Relaxed structures: GaAs0.5625Sb0.4375/Al0.75Ga0.25As0.625Sb0.375 on AlAs0.75Sb0.25(001)

Each layer is strained to the substrate's lattice, and an alloy is one quasirandom cell.

Bulk Al0.75Ga0.25As0.625Sb0.375, strained in its (001) plane (12 Al, 10 As, 4 Ga and 6 Sb atoms), relaxed in r2SCAN+rVV10:
32
Lattice="8.1883 0 0 0 8.1883 0 0 0 11.7877" pbc="T T T"
Al 0 0.121 0.805
Al -0.001 3.989 0.842
Al 4.097 0.01 0.918
Al 4.097 4.089 0.961
As 2.012 0.038 2.272
As 6.178 0.039 2.271
As 2.012 4.061 2.269
As 6.179 4.065 2.269
Al 1.937 6.129 3.609
Al 6.255 6.131 3.609
Al 2.041 2.067 3.709
Ga 6.144 2.069 3.717
As 0.003 2.083 5.1
As 4.091 2.09 5.104
As 0 6.093 5.104
Sb 4.098 6.119 5.115
Al 0 -0.001 6.39
Ga 4.096 0.121 6.529
Al 8.185 4.077 6.576
Ga 4.099 3.995 6.672
Sb 2.008 0.033 8.049
As 2.012 4.048 8.034
As 6.175 4.041 8.044
Sb 6.181 0.028 8.051
Al 2.047 6.027 9.482
Al 6.14 6.022 9.487
Ga 6.241 2.128 9.603
Al 1.933 2.151 9.597
As 0.002 2.083 11.105
Sb 4.094 2.077 11.097
Sb 4.094 6.114 11.11
Sb 8.187 6.121 11.105

A superlattice of the two layers (19 Al, 32 As, 29 Ga and 16 Sb atoms), relaxed in r2SCAN:
96
Lattice="8.1883 0 0 0 8.1883 0 0 0 35.3907" pbc="T T T"
Ga 0.069 0.03 0.662
Ga 8.186 4.062 0.736
Ga 4.005 0.081 0.756
Ga 4.105 4.024 0.824
As 2.008 0.034 2.172
Sb 6.163 0.019 2.224
As 2.022 4.064 2.171
As 6.174 4.052 2.225
Ga 1.982 6.139 3.529
Ga 2.018 2.055 3.625
Ga 6.238 6.04 3.678
Ga 6.161 2.123 3.771
As 0.049 2.065 5.119
As 4.037 2.067 5.09
As 0.068 6.123 5.081
Sb 4.056 6.128 5.128
Ga 0.1 4.098 6.521
Ga 0.084 8.186 6.498
Ga 3.997 0.119 6.598
Ga 3.982 3.981 6.62
As 2.009 0.036 8.052
Sb 6.167 0.042 8.074
As 2.009 4.062 8.056
Sb 6.166 4.059 8.077
Ga 2.042 6.129 9.414
Ga 1.958 2.066 9.525
Ga 6.131 6.146 9.62
Ga 6.263 2.049 9.736
As 0.078 2.073 11.13
Sb 4.05 2.062 11.138
Sb 0.056 6.131 11.119
Sb 4.026 6.121 11.13
Ga 0.115 0.111 12.589
Ga 0.036 3.999 12.678
Ga 3.964 8.185 12.706
Ga 4.077 4.091 12.787
Sb 6.171 0.021 14.103
As 6.183 4.054 14.131
As 2 0.033 14.163
As 2.018 4.066 14.17
Ga 1.937 6.143 15.529
Ga 2.046 2.051 15.622
Ga 6.268 6.051 15.57
Ga 6.134 2.117 15.666
As 0.008 2.057 17.043
Sb 4.093 6.138 17.023
As 4.081 2.059 17.072
As 0.016 6.132 17.077
Al 8.185 0.03 18.461
Al 0.018 4.067 18.458
Al 4.097 0.093 18.557
Al 4.075 4.011 18.555
As 2.016 0.033 19.924
As 6.171 0.035 19.923
As 2.015 4.064 19.913
As 6.17 4.069 19.875
Al 1.96 6.125 21.274
Al 6.227 6.12 21.261
Al 2.023 2.067 21.364
Ga 6.163 2.079 21.362
As 0.001 2.086 22.784
As 4.091 2.094 22.759
Sb 4.098 6.119 22.808
As 8.183 6.089 22.753
Al 8.185 8.179 24.072
Ga 4.097 0.132 24.215
Al 8.183 4.084 24.264
Ga 4.098 3.989 24.36
Sb 2.005 0.033 25.747
As 2.01 4.048 25.738
As 6.175 4.04 25.748
Sb 6.181 0.026 25.751
Al 2.049 6.025 27.199
Al 6.137 6.02 27.202
Ga 6.243 2.125 27.321
Al 1.932 2.151 27.315
As 0.002 2.088 28.836
Sb 4.095 2.081 28.833
Sb 4.095 6.108 28.841
Sb 8.185 6.117 28.834
Al 0.004 0.121 30.329
Al 4.097 0.007 30.444
Al 8.18 3.989 30.384
Al 4.105 4.091 30.504
As 2.012 0.037 31.806
As 6.182 0.036 31.801
As 2.009 4.059 31.814
As 6.182 4.066 31.85
Al 1.925 6.13 33.159
Al 6.272 6.155 33.185
Ga 6.138 2.04 33.291
Al 2.053 2.062 33.262
As 0.016 2.06 34.661
As 4.081 2.064 34.701
As 0.016 6.13 34.698
Sb 4.088 6.133 34.655
